Relaxed surfaces of Sr3Pd2P3 (P-62m)

Miller indices refer to the conventional cell with roughly a = 7.0 Å, c = 4.3 Å. A slab's termination, or an adsorbate's site, needn't be the most stable one. Unless it was free, the lattice is the bulk crystal's, which may come from another functional.

A (11-21) slab (12 P, 8 Pd and 12 Sr atoms), relaxed in r2SCAN with the first 16 atoms held:
32
Lattice="8.4145 0 0 -0.8931 8.3669 0 0 0 24.6712" pbc="T T F"
Pd 7.521 5.247 10.469
Pd 4.419 8.036 10.469
Sr 0.108 0.12 10.864
Sr 5.307 2.897 10.964
Sr 2.318 5.585 10.964
P 5.498 6.116 11.312
P 3.289 0.402 11.433
P 0.051 3.313 11.433
Pd 7.521 2.127 13.238
Pd 1.316 7.705 13.238
Sr 2.318 2.578 13.633
Sr 7.517 5.355 13.734
Sr 4.527 8.043 13.734
P 0.186 0.207 14.081
P 5.498 2.86 14.202
P 2.26 5.771 14.202
Pd 5.22 2.663 7.743
Pd 2.094 5.473 7.743
Sr 5.434 6.045 8.164
Sr 3.169 0.38 8.344
Sr 0.041 3.191 8.344
P 3.284 3.654 8.455
P 6.306 0.836 8.642
P 0.162 6.36 8.642
Pd 4.41 1.854 16.052
Pd 1.375 4.582 16.052
Sr 7.594 2.114 16.492
Sr 4.625 5.145 16.534
Sr 1.296 7.775 16.492
P 2.397 2.667 16.771
P 7.746 5.262 16.831
P 4.41 8.261 16.831

A (10-10) slab (18 P, 12 Pd and 18 Sr atoms), relaxed in r2SCAN with the first 24 atoms held:
48
Lattice="4.3117 0 0 0 14.4516 0 0 0 34.1732" pbc="T T F"
Sr 2.156 4.773 11.948
Sr 2.156 11.999 11.948
Sr 2.156 1.292 13.958
P 0 6.127 13.958
Sr 2.156 8.518 13.958
P 0 13.353 13.958
Pd 0 0 16.044
Sr 2.156 4.773 15.968
Pd 0 7.226 16.044
Sr 2.156 11.999 15.968
P 0 2.356 16.135
P 0 9.582 16.135
P 0 5.969 18.038
P 0 13.195 18.038
Pd 0 3.613 18.13
Pd 0 10.839 18.13
Sr 2.156 1.16 18.205
Sr 2.156 8.386 18.205
P 0 2.514 20.215
Sr 2.156 4.905 20.215
P 0 9.74 20.215
Sr 2.156 12.131 20.215
Sr 2.156 1.16 22.225
Sr 2.156 8.386 22.225
Sr 2.156 4.753 7.768
P 0 2.717 7.884
Sr 2.156 1.062 9.391
P 0 6.124 9.595
Sr 2.156 8.433 9.767
Pd 0 3.76 9.968
Pd 0 10.945 10.008
P 0 13.234 9.95
P 0 2.336 11.781
Pd 0 7.078 11.785
P 0 9.455 11.75
Pd 0 0.028 11.862
Pd 0 3.641 22.315
P 0 5.95 22.388
Pd 0 10.687 22.389
P 0 13.065 22.43
Pd 0 0.109 24.167
P 0 2.396 24.224
Pd 0 7.383 24.199
Sr 2.156 12.049 24.41
P 0 9.745 24.585
Sr 2.156 4.686 24.774
P 0 6.338 26.284
Sr 2.156 8.372 26.406

A (0001) slab (18 P, 12 Pd and 18 Sr atoms), relaxed in r2SCAN:
48
Lattice="7.2258 0 0 0 12.5155 0 0 0 28.3352" pbc="T T F"
Sr 5.82 2.006 7.962
Sr 1.893 12.134 8.086
Sr 3.577 6.326 8.557
P 4.423 0.045 9.665
P 1.007 1.933 9.664
Pd 3.313 2.216 9.677
Pd 0.118 4.098 9.723
Pd 7.205 8.247 9.65
Pd 3.709 10.288 9.748
P 4.911 4.052 9.868
P 1.052 6.229 9.984
P 1.399 10.022 10.002
P 4.94 8.374 10.11
Sr 5.984 1.967 11.922
Sr 2.431 4.183 12.007
Sr 5.976 6.184 12.046
Sr 6.109 10.432 12.017
Sr 2.326 12.397 12.002
Sr 2.473 8.161 12.133
Pd 3.603 2.001 14.104
P 1.26 2.109 14.073
P 4.864 4 14.128
Pd 0.001 4.094 14.149
P 4.73 12.432 14.07
Pd 7.216 8.259 14.231
P 1.251 10.258 14.207
Pd 3.614 10.352 14.186
P 1.117 6.174 14.265
P 4.873 8.367 14.262
Sr 6.086 1.903 16.202
Sr 2.496 4.175 16.318
Sr 5.939 6.139 16.333
Sr 6.043 10.441 16.328
Sr 2.364 12.441 16.29
Sr 2.371 8.225 16.413
P 1.327 2.116 18.226
P 5.012 3.764 18.333
P 4.665 12.487 18.351
P 1.298 10.31 18.467
Pd 0.096 4.031 18.587
Pd 3.731 10.355 18.612
Pd 3.593 1.989 18.685
P 0.81 6.303 18.671
P 4.62 8.19 18.671
Pd 6.926 8.474 18.658
Sr 7.19 0.068 19.778
Sr 5.506 5.876 20.25
Sr 2.207 8.263 20.373

A (10-11) slab (9 P, 6 Pd and 9 Sr atoms), relaxed in r2SCAN with the first 10 atoms held:
24
Lattice="7.2258 0 0 3.6129 7.5994 0 0 0 25.5029" pbc="T T F"
Sr 6.065 2.878 10.702
P 4.87 5.807 11.302
Pd 7.226 5.882 11.251
Sr 2.321 1.223 11.842
Pd 3.613 4.164 12.434
P 8.483 4.239 12.382
Sr 9.678 7.167 12.983
P 4.712 2.446 13.618
Sr 6.065 5.325 14.252
Pd 3.613 0.729 14.801
Pd 7.035 3.069 7.891
P 4.857 3.675 7.856
Sr 5.862 6.502 8.375
Pd 3.808 1.811 8.734
P 1.487 1.864 8.864
Sr 2.391 4.761 9.414
P 8.25 7.589 10.006
P 1.286 0.698 15.133
Sr 2.427 3.717 15.352
P 8.57 6.701 15.906
Pd 3.664 6.52 16.148
Sr 5.996 1.986 16.326
P 4.811 4.641 17.087
Sr 6.276 7.036 17.698

A (30-32) slab (21 P, 14 Pd and 21 Sr atoms), relaxed in r2SCAN:
56
Lattice="7.2258 0 0 0 17.9988 0 0 0 24.5257" pbc="T T F"
P 1.461 1.845 7.744
Sr 2.53 4.741 7.703
Pd 3.642 1.292 7.839
P 1.251 7.547 7.903
Sr 2.203 10.487 7.878
Pd 3.501 13.27 7.933
P 1.253 13.635 7.983
Sr 2.061 16.675 7.951
P 4.819 11.783 9.08
Pd 7.113 12.098 9.095
Sr 6.147 2.878 9.203
Pd 0.036 6.023 9.184
P 4.936 5.815 9.333
Sr 6.016 8.941 9.301
Sr 5.97 15.001 9.285
P 4.733 17.957 9.31
P 1.322 4.711 10.632
Sr 2.511 7.669 10.725
P 1.018 10.686 10.71
Sr 2.353 1.56 10.786
Pd 3.646 4.484 10.817
Pd 3.611 16.539 10.76
Sr 2.406 13.488 10.89
P 1.227 16.493 10.901
Pd 7.225 9.144 12.211
P 4.86 15.097 12.207
Sr 6.089 0.114 12.251
P 4.902 3.099 12.263
Sr 6.089 6.084 12.275
P 4.86 9.099 12.318
Sr 5.912 12.098 12.263
Pd 7.225 15.053 12.315
P 1.227 7.703 13.625
Sr 2.406 10.708 13.636
Pd 3.646 1.713 13.709
Sr 2.353 4.637 13.739
Pd 3.611 7.657 13.765
P 1.018 13.51 13.816
Sr 2.511 16.528 13.8
P 1.322 1.487 13.893
P 4.936 0.383 15.193
P 4.733 6.24 15.216
Sr 5.97 9.195 15.24
Sr 6.016 15.255 15.225
Pd 0.036 0.175 15.342
Sr 6.147 3.319 15.323
Pd 7.113 12.099 15.431
P 4.819 12.413 15.446
P 1.253 10.561 16.543
Sr 2.061 7.522 16.574
Pd 3.501 10.926 16.593
Sr 2.203 13.709 16.647
P 1.251 16.649 16.622
Pd 3.642 4.905 16.687
Sr 2.53 1.456 16.822
P 1.461 4.352 16.781

A (20-21) slab (30 P, 20 Pd and 30 Sr atoms), relaxed in r2SCAN with the first 30 atoms held:
80
Lattice="11.2506 0 0 -4.6409 13.6862 0 0 0 28.0618" pbc="T T F"
Sr 0.162 1.28 11.859
Sr -2.159 8.123 11.859
P 8.224 1.462 12.269
Pd 6.61 6.056 12.343
P 5.904 8.305 12.269
Pd 4.289 12.899 12.343
Sr 3.382 6.326 12.765
Sr 1.062 13.169 12.765
Pd 0.984 4.149 13.187
Pd -1.336 10.992 13.187
P 0.177 6.363 13.261
P -2.143 13.206 13.261
Sr 9.008 4.28 13.67
Sr 6.687 11.123 13.67
P 5.802 4.622 14.031
P 3.482 11.465 14.031
Sr 3.467 2.401 14.392
Sr 1.146 9.244 14.392
P 0.279 2.582 14.801
P -2.042 9.425 14.801
Pd 0.984 0.334 14.875
Pd -1.336 7.177 14.875
Sr 9.008 0.604 15.297
Sr 6.687 7.447 15.297
Pd 4.289 5.269 15.719
Pd 1.969 12.113 15.719
P 5.802 0.64 15.793
P 3.482 7.483 15.793
Sr 1.062 5.4 16.203
Sr -1.259 12.243 16.203
Sr 7.926 3.922 7.958
Pd 2.944 8.592 8.243
Pd 5.405 1.95 8.296
P 4.93 4.195 8.251
P 2.462 10.803 8.354
Sr 2.342 2.355 8.648
Sr -0.065 9.059 8.71
P 10.429 2.411 8.907
P -3.077 9.098 9.069
Sr 8.305 0.022 9.26
Sr 5.798 7.092 9.311
Pd 3.274 5.135 9.615
P 4.641 0.291 9.661
Pd 0.963 11.883 9.684
P 2.25 7.209 9.898
Sr 0.03 5.122 10.349
Sr -2.283 11.947 10.295
Pd 6.601 9.861 10.612
Pd 8.923 2.994 10.673
P 8.127 5.252 10.714
P 5.82 12.056 10.796
Sr 5.653 3.196 11.177
Sr 3.375 10.001 11.172
P 2.534 3.633 11.425
P 0.211 10.429 11.474
P 8.974 5.82 16.62
P 6.739 12.64 16.601
Sr 6.78 3.59 16.88
Sr 4.458 10.362 16.888
P 3.561 3.714 17.34
P 1.286 10.507 17.274
Pd 4.316 1.455 17.375
Pd 1.978 8.27 17.472
Sr 1.095 1.714 17.733
Sr -1.107 8.492 17.751
P 7.128 8.907 18.109
Pd 7.491 6.626 18.431
Pd 5.241 13.285 18.388
P 9.322 1.827 18.495
Sr 4.276 6.593 18.759
Sr 2.001 13.157 18.795
P 1.168 6.676 19.006
P 3.507 0.101 19.148
Sr -1.345 4.892 19.375
Sr -3.446 11.77 19.398
P 4.751 11.507 19.718
Pd 7.693 2.8 19.756
P 6.709 4.88 19.785
Pd 5.744 9.473 19.799
Sr 4.529 2.82 20.105

A (21-31) slab (15 P, 10 Pd and 15 Sr atoms), relaxed in r2SCAN with the first 15 atoms held:
40
Lattice="8.4145 0 0 1.3163 11.1733 0 0 0 25.7987" pbc="T T F"
P 3.289 3.753 11.065
Sr 3.098 0.548 11.527
Pd 4.419 8.471 11.847
P 6.256 1.067 11.878
Sr 7.629 9.007 12.118
Pd 7.521 5.769 12.539
P 2.396 9.42 12.599
Sr 2.318 6.22 12.935
P 5.498 6.821 13.139
Sr 5.307 3.616 13.601
Pd 5.312 0.365 13.921
P 8.465 4.135 13.951
Sr 0.108 0.901 14.191
Pd 1.316 8.837 14.612
P 3.289 1.314 14.673
Pd 8.244 2.117 7.701
Sr 3.051 2.784 8.151
P 6.289 3.119 8.384
Pd 4.263 10.669 8.498
Sr 6.215 0.089 8.917
P 0.972 0.586 8.947
Sr 2.279 8.573 9.596
P 5.407 9.121 9.785
Sr 5.559 5.945 9.946
Pd 2.083 5.351 9.961
Pd 5.284 2.718 10.426
P 8.569 6.491 10.533
Sr 8.444 3.154 10.791
Sr 4.536 9.211 15.092
P 7.726 9.913 15.259
Sr 7.454 6.659 15.649
Pd 7.601 3.476 16.05
P 2.142 7.205 16.036
Sr 2.429 4.158 16.383
P 5.56 4.359 16.603
Pd 2.22 0.955 16.694
Sr 5.461 1.236 17.053
P 8.587 1.786 17.245
Sr 1.628 9.76 17.632
P 4.53 10.537 17.962
